Relaxed structures from a DFT study of interstitial O at the coincidence interface of Al3Sc(111) with O-terminated α-quartz SiO2(0001)

They can include metastable forms and reference structures, such as a clean host or a free molecule. Learned potentials proposed many of the starting structures, and made any amorphous part.

A periodic cell (Al60O49Sc20Si20), relaxed in r2SCAN with the first 24 atoms held:
149
Lattice="8.6688 5.0049 0 -8.6688 5.0049 0 -0.9895 0.6145 26.0755" pbc="T T T"
Si -1.861 3.516 21.544
Si -6.321 6.066 21.567
Si 2.376 6.011 21.687
Si -1.43 8.113 21.749
O 2.099 2.583 21.96
O -2.145 4.993 22.058
O 1.904 7.372 22.425
O -1.345 9.436 22.685
O -1.459 2.54 22.798
O 2.559 5.065 23.048
O -6.461 5.19 22.994
O -0.917 7.055 22.97
Al 2.22 3.282 23.623
Al -2.137 5.674 23.707
Al 2.312 8.431 23.849
Sc 6.624 5.895 24.072
Al -0.446 3.307 24.202
Sc 0.767 5.935 24.161
Al -0.732 8.459 24.285
Al -3.807 3.241 24.42
Al 3.835 5.717 24.376
Sc -4.898 5.806 24.434
Al -7.719 5.936 24.428
Al -3.647 8.241 24.405
Sc -1.063 3.603 0.396
Al 3.336 6.034 0.426
Sc 1.833 8.492 0.445
Al 0.359 1.071 0.512
Al 1.855 3.597 0.498
Al 0.379 6.047 0.499
Al -1.097 8.576 0.478
Al -3.947 3.554 0.643
Al -5.4 6.02 0.582
Al 6.195 6.029 0.573
Al -2.518 6.077 0.617
Sc 4.694 3.51 0.656
Al -1.042 1.888 2.865
Sc 1.839 1.883 2.88
Al -5.402 4.363 2.906
Al -2.48 4.358 2.904
Al 0.382 4.378 2.867
Al 3.261 4.385 2.904
Al 6.175 4.383 2.934
Al -3.939 6.864 2.942
Sc -1.044 6.899 2.88
Al 1.838 6.874 2.871
Sc 4.72 6.859 2.911
Al 0.4 9.393 2.87
Al -6.821 5.21 5.243
Sc 7.633 5.218 5.246
Al 0.418 7.718 5.234
Al -2.47 2.713 5.26
Al 0.402 2.717 5.252
Al 3.289 2.708 5.258
Sc -3.928 5.194 5.268
Al -1.037 5.211 5.257
Sc 1.85 5.221 5.26
Al 4.738 5.211 5.282
Al -2.482 7.705 5.272
Al 3.304 7.7 5.278
Al 0.392 1.016 7.599
Al 1.843 3.566 7.608
Al -5.359 6.017 7.588
Al -2.504 6.016 7.621
Al 0.408 6.042 7.611
Al 6.181 6.036 7.615
Al -1.026 8.534 7.568
Sc 1.874 8.525 7.63
Al -3.924 3.527 7.652
Sc 4.721 3.526 7.66
Sc -1.042 3.551 7.657
Al 3.298 6.032 7.66
Sc 1.894 1.914 9.863
Al 6.321 4.393 9.888
Sc -1.026 6.86 9.905
Al 0.419 9.349 9.947
Al -0.986 1.759 9.95
Al -5.353 4.361 10.02
Al 0.491 4.427 10.039
Al -3.899 6.73 9.987
Sc 4.759 6.862 9.987
Al 3.315 4.398 10.207
Al 1.831 6.809 10.216
Al -2.252 4.267 10.414
Al -7.22 5.503 12.089
Al -2.54 7.601 12.124
O -2.367 3.795 12.244
Al 5.194 4.965 12.22
Al 2.18 3.044 12.433
Al 2.353 8.084 12.472
Sc -4.071 4.774 12.608
Al -0.09 6.798 12.614
Sc -1.166 2.268 12.784
O 0.617 3.449 13.261
O -8.64 5.48 13.353
O -3.384 6.557 13.382
O 5.696 6.203 13.507
O -4.881 3.02 13.593
O 0.937 8.019 13.698
O 3.184 3.134 13.89
O -0.441 5.732 13.95
Si 0.138 4.377 14.511
Si 4.573 6.905 14.473
Si -4.385 7.179 14.51
Si 0.261 9.316 14.471
O 3.547 5.779 15
O -1.005 3.325 15.095
O -5.06 5.792 15.074
O -1.101 8.743 15.109
O -3.396 2.632 15.729
O 1.22 4.664 15.668
O -7.496 4.949 15.651
O -3.523 7.862 15.678
Si 2.544 5.399 16.218
Si -6.101 5.475 16.282
Si -2.121 8.339 16.294
Si -2.018 3.171 16.371
O -2.208 4.619 17.032
O 2.184 6.794 16.965
O 6.247 4.672 17.136
O -5.494 4.274 17.157
O -6.256 6.806 17.189
O -1.52 7.169 17.237
O 3.217 4.365 17.257
O -1.458 2.101 17.444
Si 2.784 7.93 17.945
Si -1.694 5.777 18.046
Si 2.799 3.071 18.136
Si 6.979 5.668 18.165
O 4.134 7.387 18.635
O -0.269 10.027 18.563
O -0.26 5.363 18.652
O 1.501 3.441 19.01
O -4.621 7.746 19.107
O 1.685 8.282 19.064
O -2.791 5.901 19.22
O 6.036 5.804 19.475
Si 0.573 9.253 19.705
Si 0.45 4.405 19.753
Si 4.842 6.787 19.953
Si -3.771 6.81 20.127
O -0.659 3.475 20.452
O -0.392 8.259 20.533
O -7.403 5.402 20.58
O -3.208 2.948 20.847
O 1.173 5.383 20.827
O 3.734 5.999 20.833
O -4.821 5.883 20.95
O -2.872 7.734 21.125

A periodic cell (Al60O49Sc20Si20), relaxed in r2SCAN with the first 24 atoms held:
149
Lattice="8.6688 5.0049 0 -8.6688 5.0049 0 -0.9895 0.6145 26.0755" pbc="T T T"
Si -1.861 3.516 21.544
Si -6.321 6.066 21.567
Si 2.376 6.011 21.687
Si -1.43 8.113 21.749
O 2.099 2.583 21.96
O -2.145 4.993 22.058
O 1.904 7.372 22.425
O -1.345 9.436 22.685
O -1.459 2.54 22.798
O 2.559 5.065 23.048
O -6.461 5.19 22.994
O -0.917 7.055 22.97
Al 2.22 3.282 23.623
Al -2.137 5.674 23.707
Al 2.312 8.431 23.849
Sc 6.624 5.895 24.072
Al -0.446 3.307 24.202
Sc 0.767 5.935 24.161
Al -0.732 8.459 24.285
Al -3.807 3.241 24.42
Al 3.835 5.717 24.376
Sc -4.898 5.806 24.434
Al -7.719 5.936 24.428
Al -3.647 8.241 24.405
Sc -1.072 3.586 0.39
Al 3.323 6.016 0.424
Sc 1.822 8.476 0.435
Al 0.346 1.054 0.503
Al 1.844 3.579 0.487
Al 0.369 6.03 0.491
Al -1.108 8.56 0.472
Al -3.96 3.533 0.632
Sc 4.68 3.49 0.641
Al -5.407 6 0.58
Al 6.183 6.013 0.566
Al -2.527 6.06 0.609
Al -1.062 1.86 2.848
Al 0.364 4.349 2.848
Sc 1.82 1.854 2.865
Al -5.421 4.335 2.891
Al -2.502 4.329 2.887
Al 3.239 4.356 2.883
Al 6.155 4.35 2.915
Al -3.957 6.833 2.927
Al 1.818 6.845 2.856
Sc 4.699 6.828 2.897
Sc -1.063 6.867 2.866
Al 0.378 9.364 2.853
Al -2.503 2.669 5.228
Al 0.377 2.673 5.226
Al 3.263 2.666 5.238
Al -6.849 5.167 5.222
Al -1.064 5.173 5.227
Sc 1.823 5.176 5.23
Sc 7.605 5.177 5.222
Al -2.507 7.663 5.249
Al 0.387 7.676 5.215
Sc -3.957 5.153 5.256
Al 4.71 5.163 5.257
Al 3.274 7.659 5.256
Al -1.056 8.485 7.548
Al 0.357 0.96 7.582
Al -3.962 3.487 7.635
Sc -1.081 3.491 7.577
Al 1.804 3.513 7.59
Sc 4.688 3.475 7.621
Al -5.413 5.972 7.567
Al -2.54 5.963 7.602
Al 0.368 5.988 7.588
Al 3.26 5.984 7.646
Al 6.148 5.981 7.576
Sc 1.825 8.473 7.585
Al 6.282 4.326 9.848
Al -1.032 1.769 9.923
Sc 1.854 1.858 9.86
Sc -1.085 6.788 9.889
Sc 4.766 6.826 9.946
Al -5.463 4.247 9.971
Al 0.384 4.332 9.961
Al -3.935 6.735 9.956
Al 0.366 9.292 9.958
Al -2.402 4.23 10.2
Al 3.32 4.347 10.155
Al 1.814 6.684 10.245
Al -7.135 5.433 12.09
O 1.617 6.624 12.112
Al 5.284 5.006 12.201
Al -2.475 7.603 12.161
Al 2.202 3.053 12.391
Sc -4.213 4.884 12.419
Sc -0.942 2.154 12.754
Al -0.037 6.835 12.833
Al 2.354 8.097 12.752
O 0.641 3.498 13.238
O -8.566 5.511 13.413
O -3.409 6.541 13.36
O 5.828 6.279 13.481
O -4.74 3.077 13.598
O 3.198 3.157 13.846
O 0.94 8.091 13.955
O -0.517 5.702 14.066
Si 0.184 4.371 14.543
Si 4.695 6.938 14.467
Si -4.391 7.193 14.491
Si 0.261 9.418 14.618
O 3.654 5.812 14.979
O -0.901 3.27 15.139
O -5.082 5.854 15.126
O -1.144 8.912 15.193
O 1.324 4.689 15.629
O -3.528 7.911 15.643
O -3.316 2.635 15.755
O -7.528 5.09 15.788
Si 2.631 5.445 16.192
Si -2.165 8.394 16.329
Si -1.941 3.161 16.403
Si -6.084 5.553 16.357
O 2.246 6.848 16.912
O -2.136 4.619 17.035
O -5.474 4.327 17.2
O 6.173 4.68 17.231
O -1.541 7.197 17.219
O 3.266 4.432 17.275
O -6.211 6.874 17.267
O -1.42 2.09 17.491
Si 2.815 7.957 17.945
Si -1.7 5.812 18.042
Si 2.825 3.16 18.175
Si 6.979 5.666 18.216
O 4.159 7.397 18.635
O -0.274 9.993 18.573
O -0.276 5.441 18.693
O 1.501 3.532 19.003
O 1.696 8.264 19.061
O -2.837 5.931 19.18
O -4.619 7.84 19.171
O 6.065 5.832 19.54
Si 0.585 9.232 19.71
Si 0.428 4.449 19.766
Si 4.843 6.801 19.969
Si -3.781 6.834 20.13
O -0.674 3.486 20.433
O -0.381 8.243 20.541
O -7.397 5.392 20.578
O 3.72 5.998 20.816
O -3.23 2.965 20.874
O 1.145 5.395 20.865
O -4.825 5.89 20.939
O -2.868 7.729 21.135

A periodic cell (Al60O49Sc20Si20), relaxed in r2SCAN with the first 24 atoms held:
149
Lattice="8.6688 5.0049 0 -8.6688 5.0049 0 -0.9895 0.6145 26.0755" pbc="T T T"
Si -1.861 3.516 21.544
Si -6.321 6.066 21.567
Si 2.376 6.011 21.687
Si -1.43 8.113 21.749
O 2.099 2.583 21.96
O -2.145 4.993 22.058
O 1.904 7.372 22.425
O -1.345 9.436 22.685
O -1.459 2.54 22.798
O 2.559 5.065 23.048
O -6.461 5.19 22.994
O -0.917 7.055 22.97
Al 2.22 3.282 23.623
Al -2.137 5.674 23.707
Al 2.312 8.431 23.849
Sc 6.624 5.895 24.072
Al -0.446 3.307 24.202
Sc 0.767 5.935 24.161
Al -0.732 8.459 24.285
Al -3.807 3.241 24.42
Al 3.835 5.717 24.376
Sc -4.898 5.806 24.434
Al -7.719 5.936 24.428
Al -3.647 8.241 24.405
Sc -1.08 3.614 0.385
Al 3.317 6.044 0.42
Sc 1.812 8.5 0.441
Al 0.339 1.081 0.505
Al 1.834 3.608 0.493
Al 0.359 6.057 0.492
Al -1.116 8.587 0.473
Sc 4.671 3.519 0.647
Al -3.968 3.558 0.633
Al -5.418 6.029 0.578
Al 6.176 6.039 0.569
Al -2.541 6.085 0.617
Al -1.079 1.907 2.849
Sc 1.805 1.901 2.873
Al -5.436 4.381 2.892
Al -2.518 4.375 2.891
Al 0.346 4.397 2.852
Al 3.222 4.404 2.889
Al 6.14 4.401 2.922
Al -3.975 6.88 2.931
Sc -1.08 6.917 2.872
Al 1.801 6.891 2.861
Sc 4.682 6.875 2.899
Al 0.361 9.411 2.859
Al -2.528 2.737 5.234
Al 0.348 2.745 5.227
Al 3.24 2.735 5.25
Al -6.874 5.234 5.228
Al -1.091 5.243 5.238
Sc 1.792 5.241 5.242
Sc 7.582 5.248 5.228
Al 0.358 7.743 5.221
Sc -3.98 5.222 5.257
Al 4.686 5.236 5.266
Al -2.535 7.734 5.258
Al 3.248 7.724 5.253
Al 0.324 1.058 7.59
Al -3.989 3.567 7.616
Sc -1.102 3.578 7.585
Al 1.775 3.602 7.615
Sc 4.651 3.568 7.632
Al -5.438 6.056 7.572
Al -2.561 6.052 7.625
Al 0.332 6.07 7.619
Al 3.232 6.069 7.624
Al 6.111 6.078 7.588
Al -1.1 8.56 7.562
Sc 1.795 8.553 7.585
Sc 1.798 1.938 9.879
Al -5.469 4.373 9.924
Al 6.216 4.494 9.853
Al -4.005 6.811 9.947
Al 0.337 9.456 9.888
Al -1.098 1.916 9.969
Sc -1.126 6.927 9.993
Sc 4.657 6.937 9.954
Al -2.473 4.352 10.106
Al 0.345 4.439 10.059
Al 3.193 4.437 10.154
Al 1.754 6.826 10.164
O -1.124 7.463 12.038
Al -7.03 5.346 12.06
Al -2.823 7.777 12.143
Al 5.086 5.201 12.156
Sc -4.17 4.917 12.41
Al 2.574 7.935 12.444
Al 2.256 2.954 12.472
Al 0.238 6.654 12.673
Sc -0.884 1.902 12.833
O 0.673 3.237 13.34
O -8.467 5.254 13.354
O -3.398 6.575 13.38
O -4.648 3.105 13.56
O 5.856 6.241 13.565
O -0.4 5.545 13.839
O 1.178 7.851 13.796
O 3.195 3.096 13.969
Si 0.202 4.258 14.525
Si 4.703 6.959 14.492
Si 0.436 9.134 14.523
Si -4.353 7.153 14.572
O 3.623 5.846 14.97
O -0.958 8.595 15.115
O -0.945 3.264 15.165
O -4.97 5.78 15.194
O 1.293 4.682 15.626
O -7.401 4.872 15.697
O -3.44 7.88 15.674
O -3.349 2.639 15.811
Si 2.615 5.425 16.18
Si -2.038 8.344 16.292
Si -1.971 3.187 16.437
Si -6.043 5.464 16.357
O 2.227 6.81 16.937
O -2.16 4.666 17.024
O 6.355 4.743 17.036
O 3.263 4.373 17.227
O -6.265 6.819 17.216
O -5.444 4.295 17.278
O -1.502 7.22 17.32
O -1.425 2.157 17.554
Si 2.808 7.909 17.973
Si 2.823 3.098 18.131
Si -1.677 5.801 18.076
Si 7.019 5.674 18.172
O 4.146 7.327 18.645
O -0.238 10.012 18.565
O -0.245 5.379 18.671
O 1.533 3.484 19.009
O -4.598 7.76 19.098
O 1.688 8.228 19.085
O -2.788 5.89 19.238
O 6.04 5.737 19.466
Si 0.59 9.227 19.71
Si 0.459 4.411 19.764
Si 4.862 6.739 19.96
Si -3.768 6.815 20.129
O -0.646 3.477 20.459
O -0.393 8.25 20.534
O -7.389 5.383 20.579
O -3.185 2.915 20.831
O 1.167 5.391 20.841
O 3.746 5.975 20.849
O -4.822 5.891 20.947
O -2.874 7.738 21.13

A periodic cell (Al60O49Sc20Si20), relaxed in r2SCAN with the first 24 atoms held:
149
Lattice="8.6688 5.0049 0 -8.6688 5.0049 0 -0.9895 0.6145 26.0755" pbc="T T T"
Si -1.861 3.516 21.544
Si -6.321 6.066 21.567
Si 2.376 6.011 21.687
Si -1.43 8.113 21.749
O 2.099 2.583 21.96
O -2.145 4.993 22.058
O 1.904 7.372 22.425
O -1.345 9.436 22.685
O -1.459 2.54 22.798
O 2.559 5.065 23.048
O -6.461 5.19 22.994
O -0.917 7.055 22.97
Al 2.22 3.282 23.623
Al -2.137 5.674 23.707
Al 2.312 8.431 23.849
Sc 6.624 5.895 24.072
Al -0.446 3.307 24.202
Sc 0.767 5.935 24.161
Al -0.732 8.459 24.285
Al -3.807 3.241 24.42
Al 3.835 5.717 24.376
Sc -4.898 5.806 24.434
Al -7.719 5.936 24.428
Al -3.647 8.241 24.405
Sc -1.112 3.585 0.395
Al 3.285 6.017 0.424
Sc 1.778 8.475 0.442
Al 0.306 1.052 0.506
Al 1.795 3.584 0.504
Al 0.322 6.032 0.492
Al -1.15 8.561 0.478
Al -4.005 3.525 0.627
Sc 4.63 3.487 0.638
Al -5.447 5.994 0.588
Al 6.14 6.013 0.574
Al -2.576 6.059 0.624
Al -1.141 1.857 2.86
Sc 1.742 1.852 2.878
Al -5.499 4.332 2.895
Al -2.578 4.326 2.897
Al 0.286 4.349 2.854
Al 3.164 4.356 2.892
Al 6.077 4.351 2.923
Al -4.036 6.832 2.929
Al 1.738 6.845 2.868
Sc 4.62 6.83 2.905
Sc -1.14 6.867 2.88
Al 0.298 9.363 2.867
Al 0.252 2.674 5.233
Al -6.963 5.164 5.238
Al -1.181 5.166 5.24
Sc 1.704 5.171 5.25
Sc 7.489 5.178 5.242
Al -2.624 7.665 5.25
Al 0.274 7.676 5.233
Al -2.626 2.663 5.254
Al 3.145 2.662 5.251
Sc -4.07 5.153 5.257
Al 4.596 5.169 5.263
Al 3.154 7.66 5.262
Al 0.2 0.961 7.621
Al -4.1 3.472 7.644
Sc -1.213 3.484 7.593
Al 1.667 3.501 7.622
Sc 4.55 3.462 7.591
Al -5.542 5.959 7.59
Al -2.684 5.958 7.613
Al 0.242 5.978 7.622
Al 3.125 5.981 7.643
Al 5.999 5.98 7.628
Al -1.219 8.491 7.571
Sc 1.674 8.479 7.608
Sc 1.668 1.816 9.902
Al 6.008 4.326 9.921
Sc -1.242 6.811 9.9
Al -1.256 1.796 10.029
Al -5.579 4.249 9.995
Al 3.051 4.28 10.002
Al -4.095 6.783 9.99
Al 0.177 9.332 9.987
Al -2.625 4.255 10.075
Al 0.194 4.312 10.065
Al 1.585 6.794 10.086
Sc 4.494 6.789 10.083
Al -6.966 5.265 12.106
O 3.871 6.227 12.186
Al -2.475 7.753 12.172
Al 2.308 2.906 12.412
Al 5.291 5.206 12.408
Sc -4.152 4.963 12.451
Al 0.002 6.769 12.479
Al 2.806 7.661 12.474
Sc -0.671 1.912 12.852
O 0.79 3.308 13.339
O -8.367 5.19 13.386
O -3.285 6.605 13.364
O -4.539 3.268 13.667
O -0.384 5.596 13.724
O 6.087 6.383 13.652
O 1.264 7.778 13.655
O 3.359 3.205 13.812
Si 0.296 4.383 14.472
Si 4.868 7.087 14.521
Si -4.24 7.26 14.513
Si 0.593 9.038 14.51
O 3.839 5.93 15.027
O -0.773 3.383 15.226
O -4.901 5.931 15.188
O -0.775 8.497 15.161
O 1.428 4.874 15.494
O -3.338 8.007 15.611
O -7.224 4.788 15.66
O -3.211 2.764 15.851
Si 2.736 5.539 16.154
Si -5.952 5.533 16.343
Si -1.943 8.426 16.28
Si -1.834 3.307 16.462
O 6.482 4.885 16.917
O 2.32 6.936 16.878
O -2.07 4.793 17.011
O 3.274 4.443 17.225
O -6.278 6.89 17.173
O -5.338 4.419 17.329
O -1.522 7.353 17.412
O -1.333 2.273 17.605
Si 2.86 8.013 17.96
Si 2.815 3.156 18.11
Si 7.065 5.765 18.142
Si -1.656 5.902 18.109
O -0.228 10.059 18.573
O -0.233 5.473 18.718
O 4.161 7.392 18.657
O 1.518 3.539 18.979
O 1.693 8.282 19.038
O -4.622 7.789 19.093
O -2.797 5.922 19.244
O 6.029 5.762 19.397
Si 0.586 9.245 19.703
Si 0.448 4.444 19.766
Si 4.861 6.747 19.947
Si -3.784 6.846 20.124
O -0.659 3.494 20.443
O -0.391 8.258 20.529
O -7.395 5.386 20.592
O 3.733 5.973 20.821
O -3.184 2.893 20.856
O 1.154 5.383 20.875
O -4.825 5.905 20.94
O -2.882 7.759 21.131

A periodic cell (Al60O49Sc20Si20), relaxed in r2SCAN with the first 24 atoms held:
149
Lattice="8.6688 5.0049 0 -8.6688 5.0049 0 -0.9895 0.6145 26.0755" pbc="T T T"
Si -1.861 3.516 21.544
Si -6.321 6.066 21.567
Si 2.376 6.011 21.687
Si -1.43 8.113 21.749
O 2.099 2.583 21.96
O -2.145 4.993 22.058
O 1.904 7.372 22.425
O -1.345 9.436 22.685
O -1.459 2.54 22.798
O 2.559 5.065 23.048
O -6.461 5.19 22.994
O -0.917 7.055 22.97
Al 2.22 3.282 23.623
Al -2.137 5.674 23.707
Al 2.312 8.431 23.849
Sc 6.624 5.895 24.072
Al -0.446 3.307 24.202
Sc 0.767 5.935 24.161
Al -0.732 8.459 24.285
Al -3.807 3.241 24.42
Al 3.835 5.717 24.376
Sc -4.898 5.806 24.434
Al -7.719 5.936 24.428
Al -3.647 8.241 24.405
Sc -1.066 3.609 0.388
Al 3.331 6.041 0.424
Sc 1.829 8.497 0.438
Al 0.355 1.078 0.506
Al 1.852 3.604 0.492
Al 0.377 6.053 0.494
Al -1.1 8.583 0.475
Al -3.95 3.558 0.638
Al -5.403 6.027 0.576
Al 6.192 6.035 0.57
Al -2.522 6.082 0.613
Sc 4.69 3.516 0.65
Al -1.047 1.9 2.854
Sc 1.837 1.895 2.873
Al -5.406 4.375 2.893
Al -2.486 4.368 2.894
Al 0.378 4.39 2.857
Al 3.254 4.399 2.893
Al 6.17 4.394 2.927
Al -3.943 6.876 2.932
Sc -1.05 6.909 2.872
Al 1.833 6.884 2.859
Sc 4.716 6.868 2.905
Al 0.391 9.405 2.858
Al -2.479 2.728 5.244
Al 0.397 2.736 5.233
Al 3.287 2.733 5.247
Al -6.829 5.232 5.224
Al -1.044 5.23 5.242
Sc 1.843 5.244 5.248
Sc 7.625 5.237 5.238
Al 0.405 7.737 5.212
Sc -3.933 5.21 5.255
Al 4.732 5.232 5.284
Al -2.495 7.723 5.262
Al 3.299 7.716 5.257
Al 0.371 1.037 7.587
Al -3.925 3.528 7.624
Sc -1.035 3.564 7.61
Al 1.837 3.601 7.59
Al -5.383 6.048 7.553
Al -2.524 6.028 7.625
Al 0.394 6.063 7.601
Al 6.172 6.06 7.624
Al -1.043 8.549 7.557
Sc 1.848 8.54 7.565
Sc 4.707 3.555 7.656
Al 3.291 6.064 7.672
Sc 1.853 1.963 9.842
Al -5.379 4.409 9.85
Al 6.318 4.44 9.889
Sc -1.05 6.879 9.916
Al 0.41 9.366 9.883
Al -1.007 1.862 9.993
Al 0.442 4.457 10.034
Al -3.941 6.805 9.969
Sc 4.751 6.925 10.05
Al -2.344 4.301 10.148
Al 3.289 4.453 10.201
Al 1.815 6.907 10.259
Al -7.311 5.582 11.998
Al -2.564 7.609 12.127
Al 5.223 4.982 12.226
Al 2.172 3.09 12.397
Sc -4.048 4.828 12.416
Al -0.097 6.796 12.592
Al 2.49 7.967 12.61
O -6.019 4.734 12.815
Sc -1.019 2.099 12.881
O 0.602 3.459 13.263
O -8.598 5.402 13.347
O -3.376 6.5 13.365
O -4.613 2.89 13.505
O 5.874 6.087 13.618
O 0.998 7.94 13.703
O 3.111 2.954 13.887
O -0.507 5.716 13.918
Si 0.117 4.392 14.505
Si 4.702 6.807 14.507
Si -4.352 7.141 14.515
Si 0.382 9.262 14.488
O 3.58 5.742 14.979
O -1.027 3.317 15.073
O -0.964 8.733 15.174
O -4.857 5.815 15.306
O -3.459 8.017 15.523
O 1.212 4.701 15.64
O -7.355 4.944 15.608
O -3.363 2.54 15.807
Si 2.563 5.387 16.199
Si -2.089 8.37 16.268
Si -1.99 3.138 16.401
Si -6.02 5.473 16.359
O 2.219 6.785 16.947
O -2.188 4.586 17.048
O 6.275 4.692 17.129
O 3.214 4.329 17.225
O -1.593 7.154 17.212
O -5.476 4.262 17.259
O -6.299 6.783 17.268
O -1.375 2.092 17.467
Si -1.718 5.776 18.046
Si 2.805 7.887 17.978
Si 2.786 3.074 18.157
Si 7.027 5.654 18.177
O -0.231 9.976 18.549
O 4.155 7.316 18.64
O -0.277 5.404 18.664
O 1.495 3.489 19.013
O -4.63 7.768 19.127
O 1.7 8.207 19.105
O -2.82 5.895 19.214
O 6.086 5.79 19.492
Si 0.599 9.217 19.712
Si 0.434 4.436 19.757
Si 4.867 6.75 19.969
Si -3.778 6.815 20.132
O -0.665 3.488 20.445
O -0.389 8.249 20.538
O -7.386 5.384 20.571
O -3.204 2.933 20.849
O 1.161 5.401 20.835
O 3.747 5.974 20.846
O -4.819 5.884 20.958
O -2.87 7.735 21.122

A periodic cell (Al60O49Sc20Si20), relaxed in r2SCAN with the first 24 atoms held:
149
Lattice="8.6688 5.0049 0 -8.6688 5.0049 0 -0.9895 0.6145 26.0755" pbc="T T T"
Si -1.861 3.516 21.544
Si -6.321 6.066 21.567
Si 2.376 6.011 21.687
Si -1.43 8.113 21.749
O 2.099 2.583 21.96
O -2.145 4.993 22.058
O 1.904 7.372 22.425
O -1.345 9.436 22.685
O -1.459 2.54 22.798
O 2.559 5.065 23.048
O -6.461 5.19 22.994
O -0.917 7.055 22.97
Al 2.22 3.282 23.623
Al -2.137 5.674 23.707
Al 2.312 8.431 23.849
Sc 6.624 5.895 24.072
Al -0.446 3.307 24.202
Sc 0.767 5.935 24.161
Al -0.732 8.459 24.285
Al -3.807 3.241 24.42
Al 3.835 5.717 24.376
Sc -4.898 5.806 24.434
Al -7.719 5.936 24.428
Al -3.647 8.241 24.405
Sc -1.068 3.601 0.394
Al 3.328 6.033 0.427
Sc 1.825 8.49 0.441
Al 0.352 1.071 0.51
Al 1.846 3.596 0.498
Al 0.372 6.045 0.498
Al -1.105 8.576 0.478
Al -3.953 3.551 0.639
Al -5.407 6.019 0.582
Al 6.188 6.028 0.573
Al -2.526 6.075 0.616
Sc 4.684 3.509 0.653
Al -1.055 1.886 2.865
Sc 1.827 1.881 2.884
Al -5.415 4.362 2.899
Al -2.492 4.354 2.9
Al 0.369 4.377 2.866
Al 3.245 4.386 2.9
Al 6.162 4.383 2.932
Al -3.953 6.862 2.937
Sc -1.059 6.895 2.877
Al 1.824 6.871 2.868
Sc 4.707 6.857 2.908
Al 0.381 9.392 2.866
Al -6.84 5.214 5.238
Al -1.055 5.206 5.247
Al 0.391 7.716 5.221
Al -2.488 2.712 5.254
Al 0.384 2.719 5.253
Al 3.272 2.712 5.262
Sc -3.943 5.193 5.264
Sc 1.829 5.218 5.264
Al 4.721 5.215 5.285
Sc 7.612 5.223 5.25
Al -2.509 7.707 5.261
Al 3.287 7.697 5.262
Al 0.373 1.042 7.613
Al -3.935 3.518 7.638
Sc -1.061 3.546 7.64
Sc 4.7 3.544 7.65
Al 1.822 3.554 7.643
Al -5.404 6.034 7.571
Al -2.525 6.013 7.628
Al 0.383 6.026 7.618
Al 6.162 6.045 7.633
Al -1.065 8.526 7.551
Sc 1.831 8.513 7.571
Al 3.282 6.037 7.657
Al 0.342 9.358 9.81
Al -5.406 4.318 9.857
Al 6.28 4.424 9.931
Al -3.889 6.793 9.913
Sc -1.05 6.865 9.919
Sc 1.918 1.873 9.962
Sc 4.736 6.89 10.013
Al -1 1.874 10.079
Al 0.413 4.385 10.078
Al 1.799 6.788 10.136
Al -2.436 4.319 10.241
Al 3.257 4.425 10.243
Al -7.448 5.199 12.018
Al -2.595 7.639 12.138
Al 5.087 5.006 12.24
O -6.27 6.52 12.213
Sc -4.577 5.151 12.392
Al 2.367 7.946 12.44
Al 2.361 3.254 12.6
Al -0.144 6.728 12.586
Sc -1.078 2.048 12.945
O 0.686 3.339 13.32
O -8.676 5.328 13.399
O -3.459 6.609 13.397
O -4.851 3.149 13.53
O 5.671 6.269 13.537
O 0.937 7.875 13.746
O -0.54 5.598 13.856
O 3.275 3.312 14.114
Si 0.127 4.324 14.496
Si 4.531 7.026 14.455
Si 0.258 9.155 14.527
Si -4.385 7.192 14.607
O -5.189 5.818 15.021
O 3.469 5.926 14.983
O -1.029 3.256 15.055
O -1.126 8.617 15.132
O -3.438 2.705 15.739
O 1.161 4.726 15.657
O -7.54 4.86 15.691
O -3.485 7.666 15.847
Si 2.513 5.427 16.201
Si -6.146 5.454 16.279
Si -2.036 3.183 16.362
Si -2.102 8.279 16.375
O -2.139 4.653 16.99
O 2.152 6.778 17.024
O -5.488 4.263 17.134
O 6.255 4.666 17.119
O 3.196 4.338 17.184
O -6.301 6.782 17.192
O -1.488 2.106 17.432
O -1.432 7.195 17.364
Si 2.782 7.938 17.956
Si 2.81 3.057 18.107
Si -1.653 5.76 18.078
Si 6.969 5.67 18.159
O 4.14 7.404 18.633
O -0.276 10.044 18.564
O -0.229 5.317 18.668
O 1.55 3.433 19.033
O -4.581 7.724 19.043
O 1.697 8.321 19.076
O -2.781 5.85 19.227
O 6.021 5.798 19.464
Si 0.566 9.27 19.71
Si 0.476 4.371 19.776
Si 4.838 6.791 19.95
Si -3.761 6.796 20.104
O -0.648 3.45 20.461
O -0.391 8.265 20.532
O -7.423 5.42 20.591
O -3.205 2.947 20.844
O 1.17 5.37 20.845
O 3.726 6.001 20.82
O -4.831 5.888 20.922
O -2.865 7.725 21.101
